Relaxed structures from a DFT study of these cases:
- solid Fe(thd)3; molecular crystal, 4 formula units per primitive cell, hypothetical packing copied from the Sc analogue, an ordered model of a disordered crystal
- gaseous Fe(thd)3; 4 formula units per primitive cell, hypothetical packing copied from the Sc analogue, an ordered model of a disordered crystal

They can include metastable forms, forms that only their symmetry keeps from distorting, and reference structures, such as a clean host or a free molecule. Many lattices were held, and may come from another functional.

A free molecule (33 C, 1 Fe, 57 H and 6 O atoms, net moment 5 μB), relaxed in rev-vdW-DF2:
97
pbc="F F F"
H -4.064 -0.694 -1.888
H 2.493 2.82 2.529
H 2.18 -2.951 -0.889
H -4.527 3.049 -1.627
H -3.979 3.77 -3.165
H -2.851 3.642 -1.782
H -2.321 2.554 -4.64
H -1.696 0.948 -4.175
H -1.178 2.395 -3.269
H -5.262 0.951 -2.919
H -4.094 0.105 -3.976
H -4.688 1.721 -4.416
H -4.561 -3.152 1.999
H -4.944 -1.442 1.661
H -3.366 -1.874 2.375
H -2.831 -4.387 0.607
H -1.626 -3.118 0.992
H -1.962 -3.546 -0.707
H -5.045 -3.765 -0.393
H -4.232 -2.945 -1.744
H -5.458 -2.079 -0.772
H -0.803 4.165 3.801
H -1.218 3.264 5.285
H -1.854 2.726 3.701
H 1.687 3.887 4.377
H 1.209 2.989 5.835
H 2.35 2.256 4.687
H -0.271 0.954 5.697
H 0.845 0.204 4.522
H -0.881 0.392 4.109
H 3.821 4.154 -1.698
H 2.496 4.755 -0.663
H 2.166 3.497 -1.885
H 4.738 1.806 -1.384
H 3.087 1.141 -1.587
H 4.047 0.723 -0.143
H 5.186 3.574 0.335
H 4.542 2.525 1.618
H 3.904 4.182 1.406
H -0.549 -2.628 -4.628
H -0.923 -3.223 -2.988
H -1.235 -1.516 -3.401
H 1.804 -3.483 -4.375
H 1.471 -4.064 -2.729
H 2.846 -2.962 -3.033
H 1.404 -1.083 -5.029
H 2.421 -0.528 -3.672
H 0.75 0.076 -3.83
H 1.879 -3.36 3.69
H 0.669 -3.655 2.412
H 0.724 -2.071 3.23
H 3.814 -1.792 3.296
H 2.705 -0.474 2.801
H 4.03 -0.983 1.721
H 3.735 -4.013 2.117
H 3.922 -3.235 0.529
H 2.552 -4.344 0.832
O -1.771 1.517 -0.959
O -1.953 -0.637 0.672
O -0.519 1.582 1.893
O 1.042 1.87 -0.3
O 0.02 -0.502 -1.479
O 0.849 -0.674 1.125
C -3.264 -0.296 -1.274
C 1.7 2.412 1.912
C 1.554 -2.103 -0.634
C -2.721 0.954 -1.618
C -2.875 -1.023 -0.131
C 0.485 2.072 2.53
C 1.917 2.32 0.522
C 0.806 -1.496 -1.659
C 1.534 -1.671 0.705
C -3.671 3.141 -2.315
C -2.027 1.924 -3.786
C -4.383 1.086 -3.569
C -4.138 -2.193 1.661
C -2.417 -3.417 0.289
C -4.628 -2.802 -0.726
C -0.984 3.159 4.214
C 1.449 2.884 4.765
C -0.033 0.863 4.625
C 2.906 3.86 -1.158
C 3.811 1.53 -0.857
C 4.268 3.289 0.873
C -0.546 -2.358 -3.559
C 1.806 -3.193 -3.313
C 1.395 -0.804 -3.963
C 1.34 -2.897 2.848
C 3.279 -1.341 2.445
C 3.182 -3.559 1.279
C -3.223 1.758 -2.825
C -3.536 -2.355 0.251
C 0.255 2.26 4.036
C 3.236 2.762 -0.128
C 0.882 -1.986 -3.116
C 2.347 -2.385 1.799
Fe -0.435 0.588 0.177

A free molecule (33 C, 1 Fe, 57 H and 6 O atoms, net moment 3 μB), relaxed in rev-vdW-DF2:
97
pbc="F F F"
H -4.03 -0.471 -1.744
H 2.183 3.109 2.418
H 2.264 -3.1 -0.992
H -4.203 3.28 -1.349
H -3.637 4.014 -2.874
H -2.491 3.75 -1.524
H -2.11 2.733 -4.433
H -1.598 1.069 -4.04
H -0.952 2.439 -3.097
H -5.12 1.286 -2.689
H -4.042 0.394 -3.802
H -4.527 2.063 -4.174
H -4.547 -3.083 2.035
H -4.75 -1.322 1.827
H -3.19 -1.973 2.398
H -3.049 -4.4 0.461
H -1.686 -3.291 0.81
H -2.197 -3.577 -0.875
H -5.249 -3.489 -0.333
H -4.447 -2.68 -1.698
H -5.499 -1.747 -0.593
H -1.409 3.975 3.264
H -1.756 3.278 4.87
H -2.159 2.361 3.387
H 1.039 4.304 3.987
H 0.621 3.591 5.561
H 1.97 2.915 4.624
H -0.398 1.306 5.74
H 0.897 0.593 4.738
H -0.808 0.38 4.262
H 3.583 3.862 -1.943
H 2.04 4.31 -1.166
H 2.159 2.785 -2.083
H 4.951 1.91 -1.054
H 3.526 0.832 -1.165
H 4.402 1.001 0.381
H 4.804 4.073 0.222
H 4.291 3.196 1.68
H 3.313 4.559 1.06
H -0.61 -2.533 -4.625
H -0.973 -3.243 -3.03
H -1.263 -1.506 -3.311
H 1.708 -3.455 -4.471
H 1.418 -4.138 -2.854
H 2.8 -3.038 -3.134
H 1.374 -0.996 -4.935
H 2.407 -0.558 -3.546
H 0.746 0.081 -3.649
H 2.248 -3.773 3.591
H 0.939 -4.007 2.4
H 1.064 -2.463 3.286
H 4.146 -2.162 3.116
H 2.982 -0.843 2.781
H 4.219 -1.276 1.568
H 3.972 -4.344 1.86
H 4.053 -3.486 0.305
H 2.706 -4.612 0.641
O -1.556 1.524 -0.796
O -1.779 -0.786 0.681
O -0.511 1.23 1.89
O 1.237 1.353 -0.241
O -0.003 -0.695 -1.342
O 0.986 -0.998 1.231
C -3.171 -0.175 -1.152
C 1.537 2.448 1.849
C 1.629 -2.291 -0.649
C -2.545 1.058 -1.454
C -2.79 -1.006 -0.093
C 0.353 1.998 2.454
C 1.899 2.142 0.53
C 0.819 -1.654 -1.598
C 1.67 -1.948 0.72
C -3.358 3.333 -2.055
C -1.846 2.052 -3.608
C -4.248 1.38 -3.356
C -4.038 -2.156 1.724
C -2.557 -3.461 0.16
C -4.754 -2.557 -0.648
C -1.427 3.04 3.846
C 0.964 3.355 4.542
C -0.09 1.083 4.706
C 2.703 3.465 -1.413
C 4.062 1.54 -0.518
C 3.926 3.692 0.767
C -0.59 -2.344 -3.54
C 1.748 -3.235 -3.393
C 1.375 -0.797 -3.851
C 1.645 -3.27 2.818
C 3.537 -1.68 2.334
C 3.365 -3.849 1.085
C -3.026 1.939 -2.621
C -3.554 -2.289 0.267
C -0.031 2.39 3.888
C 3.153 2.727 -0.136
C 0.85 -2.032 -3.089
C 2.565 -2.706 1.717
Fe -0.273 0.295 0.252

A free molecule (33 C, 1 Fe, 57 H and 6 O atoms, net moment 1 μB), relaxed in rev-vdW-DF2:
97
pbc="F F F"
H -4.043 -0.421 -1.621
H 2.166 2.96 2.386
H 2.274 -3.077 -0.927
H -3.926 3.28 -0.871
H -3.56 4.131 -2.397
H -2.238 3.696 -1.271
H -2.354 2.923 -4.288
H -1.868 1.215 -4.099
H -1.029 2.482 -3.165
H -5.151 1.476 -2.23
H -4.305 0.644 -3.568
H -4.733 2.362 -3.715
H -4.313 -3.098 2.123
H -4.399 -1.322 1.962
H -2.842 -2.103 2.349
H -3.095 -4.488 0.381
H -1.623 -3.489 0.58
H -2.344 -3.706 -1.038
H -5.289 -3.41 -0.165
H -4.591 -2.614 -1.594
H -5.446 -1.649 -0.354
H -1.418 3.952 3.05
H -1.894 3.248 4.62
H -2.247 2.373 3.1
H 0.988 4.157 3.927
H 0.453 3.431 5.459
H 1.822 2.716 4.58
H -0.689 1.196 5.529
H 0.639 0.447 4.599
H -1.038 0.315 4.007
H 3.655 3.988 -1.854
H 2.124 4.401 -1.035
H 2.205 2.964 -2.09
H 4.979 1.939 -1.149
H 3.532 0.904 -1.358
H 4.409 0.912 0.196
H 4.884 3.958 0.33
H 4.322 2.979 1.703
H 3.398 4.421 1.189
H -0.429 -2.808 -4.671
H -0.802 -3.385 -3.024
H -1.137 -1.688 -3.464
H 1.935 -3.608 -4.412
H 1.607 -4.191 -2.765
H 2.964 -3.066 -3.067
H 1.514 -1.227 -5.074
H 2.493 -0.631 -3.705
H 0.811 -0.073 -3.897
H 1.984 -3.507 3.648
H 0.748 -3.755 2.384
H 0.856 -2.183 3.217
H 3.948 -1.955 3.236
H 2.845 -0.623 2.768
H 4.146 -1.14 1.661
H 3.814 -4.172 2.068
H 4.001 -3.399 0.478
H 2.616 -4.486 0.792
O -1.349 1.381 -0.897
O -1.542 -0.987 0.497
O -0.554 1.195 1.673
O 1.269 1.356 -0.385
O 0.096 -0.646 -1.551
O 0.973 -0.801 1.115
C -3.097 -0.213 -1.132
C 1.531 2.333 1.77
C 1.647 -2.229 -0.672
C -2.45 1.004 -1.431
C -2.65 -1.109 -0.156
C 0.298 1.909 2.308
C 1.926 2.089 0.451
C 0.902 -1.637 -1.704
C 1.642 -1.805 0.667
C -3.197 3.365 -1.693
C -2.004 2.169 -3.564
C -4.383 1.59 -3.011
C -3.77 -2.206 1.77
C -2.572 -3.583 0.034
C -4.77 -2.503 -0.512
C -1.514 3.01 3.614
C 0.841 3.202 4.455
C -0.322 0.979 4.513
C 2.765 3.566 -1.361
C 4.082 1.54 -0.649
C 3.987 3.562 0.831
C -0.436 -2.523 -3.606
C 1.929 -3.316 -3.35
C 1.48 -0.938 -4.011
C 1.445 -3.021 2.819
C 3.404 -1.494 2.396
C 3.263 -3.711 1.233
C -3.034 2.019 -2.424
C -3.46 -2.343 0.266
C -0.154 2.295 3.724
C 3.195 2.702 -0.158
C 0.985 -2.125 -3.159
C 2.45 -2.523 1.759
Fe -0.186 0.251 0.076

The crystal (FeC33H57O6, net moment 20 μB), relaxed in rev-vdW-DF2 with the lattice free:
{"group": "C2/c", "cell": {"a": 20.168, "b": 17.131, "c": 22.774, "beta": 112.87}, "sites": [["C", "4e", 0, 0.1384, 0.75], ["C", "4e", 0, 0.3571, 0.25], ["C", "8f", 0.0093, 0.1002, 0.3959], ["C", "8f", 0.0127, 0.403, 0.8964], ["C", "8f", 0.0474, 0.1347, 0.155], ["C", "8f", 0.0503, 0.0995, 0.7317], ["C", "8f", 0.0547, 0.3962, 0.2998], ["C", "8f", 0.0547, 0.4293, 0.6472], ["C", "8f", 0.0663, 0.3737, 0.8776], ["C", "8f", 0.071, 0.0687, 0.3903], ["C", "8f", 0.099, 0.2333, 0.7161], ["C", "8f", 0.1006, 0.4305, 0.5568], ["C", "8f", 0.1013, 0.1183, 0.649], ["C", "8f", 0.1042, 0.1724, 0.0759], ["C", "8f", 0.1071, 0.1444, 0.7155], ["C", "8f", 0.1078, 0.2628, 0.347], ["C", "8f", 0.1097, 0.1756, 0.1449], ["C", "8f", 0.1101, 0.2617, 0.1644], ["C", "8f", 0.1132, 0.3773, 0.4166], ["C", "8f", 0.1138, 0.4559, 0.6249], ["C", "8f", 0.115, 0.3517, 0.3524], ["C", "8f", 0.1151, 0.4543, 0.1294], ["C", "8f", 0.1242, 0.0466, 0.5113], ["C", "8f", 0.1324, 0.0543, 0.9343], ["C", "8f", 0.1325, 0.0339, 0.448], ["C", "8f", 0.1331, 0.2513, 0.9189], ["C", "8f", 0.1373, 0.3408, 0.926], ["C", "8f", 0.1511, 0.3628, 0.995], ["C", "8f", 0.1799, 0.1362, 0.1894], ["C", "8f", 0.1814, 0.1204, 0.7655], ["C", "8f", 0.1866, 0.4238, 0.6709], ["C", "8f", 0.1869, 0.3769, 0.349], ["C", "8f", 0.1989, 0.372, 0.9087], ["C", "8f", 0.2041, 0.0698, 0.452], ["Fe", "4e", 0, 0.0623, 0.25], ["Fe", "4e", 0, 0.4419, 0.75], ["H", "4e", 0, 0.2018, 0.75], ["H", "4e", 0, 0.2936, 0.25], ["H", "8f", 0.0073, 0.1018, 0.4428], ["H", "8f", 0.0223, 0.4021, 0.9467], ["H", "8f", 0.0469, 0.2531, 0.6804], ["H", "8f", 0.049, 0.1359, 0.612], ["H", "8f", 0.0525, 0.4581, 0.5209], ["H", "8f", 0.0549, 0.2012, 0.0428], ["H", "8f", 0.0579, 0.2423, 0.3509], ["H", "8f", 0.0602, 0.2916, 0.1338], ["H", "8f", 0.0619, 0.36, 0.4197], ["H", "8f", 0.0639, 0.4289, 0.0964], ["H", "8f", 0.0753, 0.0186, 0.512], ["H", "8f", 0.081, 0.0812, 0.9299], ["H", "8f", 0.0895, 0.2274, 0.9314], ["H", "8f", 0.0946, 0.3666, 0.5512], ["H", "8f", 0.104, 0.2561, 0.7628], ["H", "8f", 0.1053, 0.1121, 0.0596], ["H", "8f", 0.1062, 0.0545, 0.6467], ["H", "8f", 0.1087, 0.2398, 0.3022], ["H", "8f", 0.1107, 0.3375, 0.011], ["H", "8f", 0.1152, 0.267, 0.214], ["H", "8f", 0.1186, 0.441, 0.4225], ["H", "8f", 0.1223, 0.1092, 0.5218], ["H", "8f", 0.1233, 0.2335, 0.8698], ["H", "8f", 0.1241, 0.4356, 0.1781], ["H", "8f", 0.1399, 0.0645, 0.8896], ["H", "8f", 0.1417, 0.2607, 0.7043], ["H", "8f", 0.1443, 0.1461, 0.6378], ["H", "8f", 0.147, 0.4475, 0.5456], ["H", "8f", 0.1505, 0.2035, 0.0727], ["H", "8f", 0.1513, 0.4266, 0.0012], ["H", "8f", 0.1533, 0.2359, 0.3864], ["H", "8f", 0.1558, 0.292, 0.1594], ["H", "8f", 0.1572, 0.3489, 0.4561], ["H", "8f", 0.159, 0.4309, 0.1169], ["H", "8f", 0.1707, 0.021, 0.5505], ["H", "8f", 0.1762, 0.0831, 0.9737], ["H", "8f", 0.1828, 0.0751, 0.1752], ["H", "8f", 0.1831, 0.1363, 0.2387], ["H", "8f", 0.1842, 0.2249, 0.9512], ["H", "8f", 0.1875, 0.1389, 0.8138], ["H", "8f", 0.1887, 0.0567, 0.7657], ["H", "8f", 0.1892, 0.3598, 0.6667], ["H", "8f", 0.1895, 0.3581, 0.859], ["H", "8f", 0.1897, 0.358, 0.3038], ["H", "8f", 0.1932, 0.4407, 0.3525], ["H", "8f", 0.1955, 0.438, 0.7204], ["H", "8f", 0.2036, 0.436, 0.9143], ["H", "8f", 0.2042, 0.3405, 0.0271], ["H", "8f", 0.207, 0.1323, 0.4643], ["H", "8f", 0.2101, 0.0639, 0.4063], ["H", "8f", 0.2243, 0.1487, 0.7544], ["H", "8f", 0.2267, 0.1679, 0.1878], ["H", "8f", 0.2305, 0.4495, 0.6598], ["H", "8f", 0.2321, 0.3497, 0.3885], ["H", "8f", 0.2493, 0.0399, 0.4894], ["H", "8f", 0.2498, 0.1544, 0.0597], ["O", "8f", 0.0506, 0.1358, 0.2126], ["O", "8f", 0.0537, 0.0249, 0.7275], ["O", "8f", 0.059, 0.4708, 0.3056], ["O", "8f", 0.0592, 0.3692, 0.819], ["O", "8f", 0.0706, 0.4356, 0.7072], ["O", "8f", 0.0799, 0.0652, 0.3376]]}
